Relaxed surfaces of ZrO2 (I41/amd)

Miller indices refer to the conventional cell with roughly a = 4.0 Å, c = 10.6 Å. A slab's termination, or an adsorbate's site, needn't be the most stable one. Unless it was free, the lattice is the bulk crystal's, which may come from another functional.

A (109) slab (36 O and 18 Zr atoms), relaxed in r2SCAN:
54
Lattice="4.0137 0 0 -2.0069 18.8367 0 0 0 27.1075" pbc="T T F"
O 0 0.794 7.598
Zr 2.007 0.986 8.086
O 2.007 3.007 8.101
O 2.007 15.734 8.685
O 0 17.964 9.144
Zr 0 15.885 9.2
O 2.007 11.817 9.776
Zr 2.007 3.468 9.975
O 2.007 1.499 10.18
O 0 14.049 10.207
Zr 0 11.972 10.292
O 0 3.973 10.376
O 2.007 7.858 10.92
O 0 16.418 11.218
Zr 0 18.483 11.17
O 0 10.137 11.306
Zr 0 8.073 11.443
O 2.007 18.669 11.667
O 2.007 3.944 12.123
O 0 12.53 12.292
Zr 0 14.609 12.252
O 0 6.264 12.499
Zr 0 4.226 12.563
O 2.007 14.766 12.762
O 2.007 0.174 13.27
Zr 0 10.731 13.348
O 0 8.657 13.426
O 0 2.429 13.682
Zr 0 0.356 13.76
O 2.007 10.913 13.838
O 0 15.157 14.346
Zr 0 6.86 14.545
O 0 4.823 14.608
O 2.007 17.393 14.816
Zr 2.007 15.314 14.856
O 2.007 7.143 14.985
O 0 11.255 15.441
Zr 0 3.014 15.665
O 0 0.95 15.802
Zr 2.007 11.44 15.938
O 2.007 13.505 15.89
O 2.007 3.229 16.187
O 0 7.113 16.731
Zr 2.007 17.951 16.816
O 2.007 9.587 16.928
O 2.007 15.874 16.9
Zr 2.007 7.619 17.133
O 0 18.107 17.331
Zr 2.007 14.039 17.908
O 2.007 11.959 17.964
O 0 14.189 18.423
O 2.007 8.08 19.006
Zr 2.007 10.101 19.021
O 0 10.292 19.509
